Relaxed surfaces of CaLaGaTiO6 (Pc)

Miller indices refer to the conventional cell with roughly a = 5.5 Å, b = 5.5 Å, c = 9.4 Å, beta = 125.2°. A slab's termination, or an adsorbate's site, needn't be the most stable one. Unless it was free, the lattice is the bulk crystal's, which may come from another functional.

A (010) slab with H added as an adsorbate (4 Ca, 4 Ga, 1 H, 4 La, 24 O and 4 Ti atoms, net moment 1 μB), relaxed in r2SCAN+U with the first 12 atoms held:
41
Lattice="5.4499 0 0 0.0017 7.7161 0 0 0 26.2809" pbc="T T F"
O 4.297 1.998 6.815
O 4.351 5.705 6.824
O 2.287 3.843 7.538
Ca 5.242 7.685 7.633
La 5.365 3.907 7.782
O 2.892 0.023 7.935
Ti 2.832 1.996 7.869
Ga 2.819 5.733 7.872
O 1.041 1.684 8.814
O 1.096 6.013 8.857
O 3.748 2.283 9.433
O 3.801 5.446 9.495
La 2.564 7.641 10.328
Ga 5.424 1.917 10.436
Ti 5.41 5.714 10.536
O 5.016 0.047 10.574
O 0.38 3.75 10.649
Ca 2.715 3.879 10.853
O 1.502 1.608 11.811
O 1.519 5.983 11.809
O 4.163 2.109 12.213
O 4.213 5.506 12.249
Ca 5.389 7.658 12.927
Ti 2.652 1.814 13.296
La 5.371 3.823 13.34
Ga 2.685 5.773 13.347
O 2.338 3.794 13.437
O 3.071 7.689 13.479
O 1.044 1.502 14.47
O 0.972 6.102 14.459
O 3.68 2.066 15.128
O 3.681 5.574 15.111
Ga 5.373 1.825 15.913
O 0.102 3.819 15.881
La 2.601 7.631 15.94
Ca 2.448 3.839 16.009
Ti 0.039 5.786 15.993
O 4.951 7.658 16.397
O 1.509 5.797 17.056
O 1.411 1.861 17.22
H 1.114 1.702 18.119

A (010) slab with H added as an adsorbate (4 Ca, 4 Ga, 1 H, 4 La, 24 O and 4 Ti atoms, net moment 1 μB), relaxed in r2SCAN+U with the first 12 atoms held:
41
Lattice="5.4499 0 0 0.0017 7.7161 0 0 0 26.2809" pbc="T T F"
O 4.297 1.998 6.815
O 4.351 5.705 6.824
O 2.287 3.843 7.538
Ca 5.242 7.685 7.633
La 5.365 3.907 7.782
O 2.892 0.023 7.935
Ti 2.832 1.996 7.869
Ga 2.819 5.733 7.872
O 1.041 1.684 8.814
O 1.096 6.013 8.857
O 3.748 2.283 9.433
O 3.801 5.446 9.495
La 2.627 7.695 10.364
Ga 5.44 1.949 10.467
O 0.355 3.868 10.49
Ti 5.421 5.74 10.502
O 5.083 7.709 10.512
Ca 2.698 3.874 10.841
O 1.563 1.673 11.666
O 1.49 6.025 11.7
O 4.24 2.171 12.1
O 4.234 5.578 12.098
Ca 5.424 7.682 12.972
O 2.328 3.829 13.221
Ti 2.686 1.893 13.254
O 3.1 0.027 13.403
La 5.343 3.938 13.412
Ga 2.672 5.796 13.36
O 1.071 1.597 14.283
O 1.056 6.147 14.39
O 3.817 5.416 14.908
O 3.89 2.292 14.958
Ga 5.425 1.691 15.863
La 2.509 7.673 15.947
Ti 5.438 5.722 16.107
O 4.883 7.655 16.205
Ca 2.667 3.817 16.288
O 1.434 1.965 16.896
O 1.596 5.76 16.98
O 4.713 4.191 17.182
H 5.281 3.919 17.907

A (010) slab with H added as an adsorbate (4 Ca, 4 Ga, 1 H, 4 La, 24 O and 4 Ti atoms, net moment 1 μB), relaxed in r2SCAN+U with the first 12 atoms held:
41
Lattice="5.4499 0 0 0.0017 7.7161 0 0 0 26.2809" pbc="T T F"
O 4.297 1.998 6.815
O 4.351 5.705 6.824
O 2.287 3.843 7.538
Ca 5.242 7.685 7.633
La 5.365 3.907 7.782
O 2.892 0.023 7.935
Ti 2.832 1.996 7.869
Ga 2.819 5.733 7.872
O 1.041 1.684 8.814
O 1.096 6.013 8.857
O 3.748 2.283 9.433
O 3.801 5.446 9.495
La 2.627 7.704 10.379
Ga 5.446 1.951 10.456
O 0.361 3.869 10.468
Ti 5.424 5.73 10.493
O 5.089 7.709 10.514
Ca 2.709 3.871 10.861
O 1.547 1.714 11.675
O 1.497 5.995 11.694
O 4.242 2.185 12.087
O 4.25 5.555 12.108
Ca 5.451 7.696 12.924
O 3.11 0.011 13.263
Ti 2.727 1.862 13.275
O 2.384 3.842 13.315
La 5.39 3.901 13.377
Ga 2.691 5.815 13.353
O 1.093 1.524 14.304
O 1.068 6.212 14.374
O 3.828 2.087 14.935
O 3.794 5.597 14.99
O 0.228 3.795 15.781
Ga 0.111 1.935 15.881
La 2.545 7.702 15.942
Ti 0.061 5.721 16.038
Ca 2.527 3.806 16.114
O 4.983 0.128 16.607
O 1.607 1.799 16.997
O 1.605 5.846 17.056
H 5.381 0.192 17.487

A (010) slab with H added as an adsorbate (4 Ca, 4 Ga, 1 H, 4 La, 24 O and 4 Ti atoms, net moment 1 μB), relaxed in r2SCAN+U with the first 12 atoms held:
41
Lattice="5.4499 0 0 0.0017 7.7161 0 0 0 26.2809" pbc="T T F"
O 4.297 1.998 6.815
O 4.351 5.705 6.824
O 2.287 3.843 7.538
Ca 5.242 7.685 7.633
La 5.365 3.907 7.782
O 2.892 0.023 7.935
Ti 2.832 1.996 7.869
Ga 2.819 5.733 7.872
O 1.041 1.684 8.814
O 1.096 6.013 8.857
O 3.748 2.283 9.433
O 3.801 5.446 9.495
La 2.618 0.009 10.387
Ga 5.446 1.938 10.448
O 0.353 3.873 10.522
Ti 5.427 5.761 10.486
O 5.064 7.699 10.473
Ca 2.711 3.86 10.867
O 1.49 1.67 11.672
O 1.485 6.053 11.702
O 4.238 2.114 12.106
O 4.269 5.561 12.119
Ca 0.006 0.033 12.89
La 0.009 3.829 13.214
O 2.337 3.924 13.251
Ti 2.716 1.879 13.358
Ga 2.753 5.808 13.392
O 3.188 7.648 13.523
O 1.027 1.582 14.371
O 0.964 6.176 14.373
O 3.691 5.452 15.145
O 3.815 2.255 15.252
H 4.652 3.582 15.612
O 0.101 3.894 15.899
Ti 0.014 5.912 15.895
La 2.578 0.013 16.027
Ga 0.038 1.687 15.975
Ca 2.335 3.777 16.364
O 4.906 7.642 16.356
O 1.45 5.814 17.001
O 1.483 1.786 17.09

A (010) slab with H added as an adsorbate (4 Ca, 4 Ga, 1 H, 4 La, 24 O and 4 Ti atoms, net moment 1 μB), relaxed in r2SCAN+U with the first 12 atoms held:
41
Lattice="5.4499 0 0 0.0017 7.7161 0 0 0 26.2809" pbc="T T F"
O 4.297 1.998 6.815
O 4.351 5.705 6.824
O 2.287 3.843 7.538
Ca 5.242 7.685 7.633
La 5.365 3.907 7.782
O 2.892 0.023 7.935
Ti 2.832 1.996 7.869
Ga 2.819 5.733 7.872
O 1.041 1.684 8.814
O 1.096 6.013 8.857
O 3.748 2.283 9.433
O 3.801 5.446 9.495
La 2.632 7.709 10.387
Ga 5.447 1.944 10.462
O 0.349 3.87 10.518
Ti 5.424 5.755 10.491
O 5.079 7.708 10.497
Ca 2.705 3.869 10.845
O 1.529 1.67 11.679
O 1.481 6.03 11.698
O 4.224 2.151 12.09
O 4.234 5.59 12.104
Ca 0.003 7.698 12.944
O 2.349 3.842 13.21
Ti 2.718 1.887 13.308
La 5.409 3.914 13.299
O 3.102 0.014 13.391
Ga 2.704 5.801 13.389
O 1.037 1.613 14.298
O 1.039 6.081 14.371
O 3.768 2.225 14.935
O 3.792 5.425 14.992
H 4.637 4.178 15.604
Ga 0.026 1.846 15.905
La 2.55 0.063 16.005
O 0.041 3.829 15.978
Ti 0.077 6.045 16.128
Ca 2.378 3.868 16.259
O 4.875 0.11 16.371
O 1.561 1.871 16.964
O 1.607 5.87 17.1

A (010) slab with H added as an adsorbate (4 Ca, 4 Ga, 1 H, 4 La, 24 O and 4 Ti atoms, net moment 1 μB), relaxed in r2SCAN+U with the first 12 atoms held:
41
Lattice="5.4499 0 0 0.0017 7.7161 0 0 0 26.2809" pbc="T T F"
O 4.297 1.998 6.815
O 4.351 5.705 6.824
O 2.287 3.843 7.538
Ca 5.242 7.685 7.633
La 5.365 3.907 7.782
O 2.892 0.023 7.935
Ti 2.832 1.996 7.869
Ga 2.819 5.733 7.872
O 1.041 1.684 8.814
O 1.096 6.013 8.857
O 3.748 2.283 9.433
O 3.801 5.446 9.495
La 2.623 7.697 10.366
Ga 5.44 1.949 10.457
O 0.366 3.868 10.457
Ti 5.419 5.723 10.508
O 5.084 7.707 10.533
Ca 2.7 3.875 10.846
O 1.546 1.701 11.665
O 1.501 6.007 11.702
O 4.24 2.192 12.085
O 4.255 5.539 12.104
Ca 5.441 7.692 12.977
Ti 2.702 1.879 13.231
O 3.089 0.017 13.281
O 2.351 3.833 13.289
Ga 2.692 5.807 13.321
La 5.343 3.88 13.462
O 1.098 1.597 14.314
O 1.097 6.127 14.417
O 3.85 2.131 14.91
O 3.776 5.534 14.914
La 2.641 0.07 15.899
Ga 0.109 1.869 15.95
Ca 2.543 3.771 16.016
O 0.149 3.852 15.961
Ti 5.445 5.823 16.006
O 5.018 0.005 16.323
O 1.675 1.821 16.971
O 1.818 5.786 17.199
H 1.651 5.809 18.145

A (010) slab with H added as an adsorbate (4 Ca, 4 Ga, 1 H, 4 La, 24 O and 4 Ti atoms, net moment 1 μB), relaxed in r2SCAN+U with the first 12 atoms held:
41
Lattice="5.4499 0 0 0.0017 7.7161 0 0 0 26.2809" pbc="T T F"
O 4.297 1.998 6.815
O 4.351 5.705 6.824
O 2.287 3.843 7.538
Ca 5.242 7.685 7.633
La 5.365 3.907 7.782
O 2.892 0.023 7.935
Ti 2.832 1.996 7.869
Ga 2.819 5.733 7.872
O 1.041 1.684 8.814
O 1.096 6.013 8.857
O 3.748 2.283 9.433
O 3.801 5.446 9.495
La 2.612 0.013 10.367
Ga 5.444 1.952 10.454
O 0.373 3.883 10.469
Ti 5.415 5.733 10.496
O 5.072 7.692 10.5
Ca 2.705 3.835 10.868
O 1.518 1.698 11.65
O 1.497 6.039 11.731
O 4.286 2.166 12.068
O 4.269 5.53 12.137
Ca 5.447 0.06 12.896
Ti 2.689 1.883 13.314
Ga 2.711 5.828 13.293
La 5.356 3.774 13.379
O 2.35 3.892 13.36
O 3.117 7.705 13.383
O 0.969 1.603 14.371
O 1.025 6.201 14.456
O 3.729 5.589 15.035
O 3.804 2.158 15.192
Ti 5.395 5.868 15.85
O 0.176 3.97 15.918
La 2.604 0.153 15.958
Ga 0.042 1.91 15.997
Ca 2.474 3.799 16.128
O 4.967 7.615 16.421
O 1.531 1.858 17.072
O 1.631 5.858 17.189
H 1.374 6.035 18.099

A (010) slab with H added as an adsorbate (4 Ca, 4 Ga, 1 H, 4 La, 24 O and 4 Ti atoms, net moment 1 μB), relaxed in r2SCAN+U with the first 12 atoms held:
41
Lattice="5.4499 0 0 0.0017 7.7161 0 0 0 26.2809" pbc="T T F"
O 4.297 1.998 6.815
O 4.351 5.705 6.824
O 2.287 3.843 7.538
Ca 5.242 7.685 7.633
La 5.365 3.907 7.782
O 2.892 0.023 7.935
Ti 2.832 1.996 7.869
Ga 2.819 5.733 7.872
O 1.041 1.684 8.814
O 1.096 6.013 8.857
O 3.748 2.283 9.433
O 3.801 5.446 9.495
La 2.567 7.636 10.32
Ga 5.428 1.915 10.435
Ti 5.417 5.712 10.539
O 5.034 0.033 10.563
O 0.387 3.759 10.657
Ca 2.729 3.88 10.861
O 1.538 1.616 11.782
O 1.535 5.989 11.821
O 4.193 2.095 12.185
O 4.242 5.503 12.266
Ca 5.409 7.673 12.913
Ti 2.672 1.803 13.289
La 5.401 3.77 13.33
Ga 2.704 5.78 13.349
O 2.371 3.793 13.435
O 3.097 7.689 13.5
O 1.044 1.53 14.392
O 1.014 6.127 14.508
O 3.794 2.077 15.109
O 3.689 5.565 15.126
O 0.14 3.891 15.903
Ti 5.379 5.799 15.896
La 2.593 0.078 16.02
Ga 0.031 1.851 15.975
Ca 2.463 3.73 16.064
O 4.976 7.589 16.429
O 1.525 1.82 17.065
O 1.581 5.767 17.226
H 1.349 5.888 18.151

A (010) slab with H added as an adsorbate (4 Ca, 4 Ga, 1 H, 4 La, 24 O and 4 Ti atoms, net moment 1 μB), relaxed in r2SCAN+U with the first 12 atoms held:
41
Lattice="5.4499 0 0 0.0017 7.7161 0 0 0 26.2809" pbc="T T F"
O 4.297 1.998 6.815
O 4.351 5.705 6.824
O 2.287 3.843 7.538
Ca 5.242 7.685 7.633
La 5.365 3.907 7.782
O 2.892 0.023 7.935
Ti 2.832 1.996 7.869
Ga 2.819 5.733 7.872
O 1.041 1.684 8.814
O 1.096 6.013 8.857
O 3.748 2.283 9.433
O 3.801 5.446 9.495
La 2.618 0.011 10.368
Ga 5.445 1.955 10.463
O 0.375 3.883 10.46
Ti 5.424 5.736 10.488
O 5.072 7.692 10.507
Ca 2.708 3.839 10.862
O 1.524 1.695 11.653
O 1.501 6.032 11.718
O 4.297 2.177 12.085
O 4.266 5.527 12.129
Ca 0.005 0.044 12.906
Ti 2.692 1.885 13.32
Ga 2.718 5.814 13.295
La 5.354 3.822 13.38
O 2.345 3.881 13.361
O 3.12 7.702 13.379
O 1.002 1.561 14.441
O 1.009 6.167 14.408
O 3.737 5.59 15.037
O 3.696 2.125 15.223
Ga 5.405 1.866 15.935
O 0.159 3.884 15.88
La 2.646 7.683 15.879
Ca 2.485 3.903 16.048
Ti 0.085 5.846 15.954
O 4.975 7.675 16.392
O 1.563 5.867 17.018
O 1.431 1.883 17.227
H 1.139 1.668 18.117

A (010) slab with H added as an adsorbate (4 Ca, 4 Ga, 1 H, 4 La, 24 O and 4 Ti atoms, net moment 1 μB), relaxed in r2SCAN+U with the first 12 atoms held:
41
Lattice="5.4499 0 0 0.0017 7.7161 0 0 0 26.2809" pbc="T T F"
O 4.297 1.998 6.815
O 4.351 5.705 6.824
O 2.287 3.843 7.538
Ca 5.242 7.685 7.633
La 5.365 3.907 7.782
O 2.892 0.023 7.935
Ti 2.832 1.996 7.869
Ga 2.819 5.733 7.872
O 1.041 1.684 8.814
O 1.096 6.013 8.857
O 3.748 2.283 9.433
O 3.801 5.446 9.495
O 0.369 3.867 10.446
La 2.626 7.705 10.367
Ga 5.442 1.951 10.465
Ti 5.426 5.723 10.497
O 5.081 7.708 10.53
Ca 2.704 3.873 10.849
O 1.528 1.694 11.695
O 1.513 6.01 11.675
O 4.236 2.197 12.095
O 4.266 5.539 12.11
Ca 0.014 7.689 12.958
O 3.113 0.009 13.274
Ti 2.728 1.883 13.254
O 2.364 3.841 13.291
Ga 2.7 5.804 13.298
La 5.364 3.917 13.483
O 1.131 1.522 14.389
O 1.086 6.098 14.36
O 3.786 2.15 14.898
O 3.818 5.597 14.952
La 2.651 7.636 15.845
Ga 0.032 1.87 15.886
O 0.212 3.755 15.889
Ca 2.548 3.912 16.01
Ti 0.1 5.881 16.107
O 4.982 0.113 16.398
O 1.7 5.844 17.042
O 1.688 1.87 17.128
H 1.419 1.772 18.045

A (010) slab (4 Ca, 4 Ga, 4 La, 24 O and 4 Ti atoms), relaxed in r2SCAN+U with the first 12 atoms held:
40
Lattice="5.4499 0 0 0.0017 7.7161 0 0 0 26.2809" pbc="T T F"
O 4.297 1.998 6.815
O 4.351 5.705 6.824
O 2.287 3.843 7.538
Ca 5.242 7.685 7.633
La 5.365 3.907 7.782
O 2.892 0.023 7.935
Ti 2.832 1.996 7.869
Ga 2.819 5.733 7.872
O 1.041 1.684 8.814
O 1.096 6.013 8.857
O 3.748 2.283 9.433
O 3.801 5.446 9.495
La 2.625 7.703 10.371
Ga 5.442 1.948 10.452
O 0.358 3.867 10.465
Ti 5.426 5.73 10.503
O 5.081 7.706 10.516
Ca 2.696 3.872 10.85
O 1.542 1.699 11.668
O 1.506 6.015 11.693
O 4.232 2.159 12.087
O 4.267 5.555 12.115
Ca 5.421 0.013 12.932
O 3.083 0.009 13.313
Ti 2.699 1.872 13.276
O 2.358 3.847 13.267
Ga 2.719 5.807 13.331
La 5.35 3.844 13.411
O 1.076 1.589 14.287
O 1.025 6.14 14.349
O 3.822 2.155 14.923
O 3.767 5.545 14.969
O 0.167 3.882 15.85
Ga 0.096 1.876 15.91
Ti 0.109 5.855 15.913
La 2.642 0.051 15.999
Ca 2.52 3.828 16.143
O 5.015 7.703 16.247
O 1.629 1.849 16.959
O 1.576 5.857 16.965
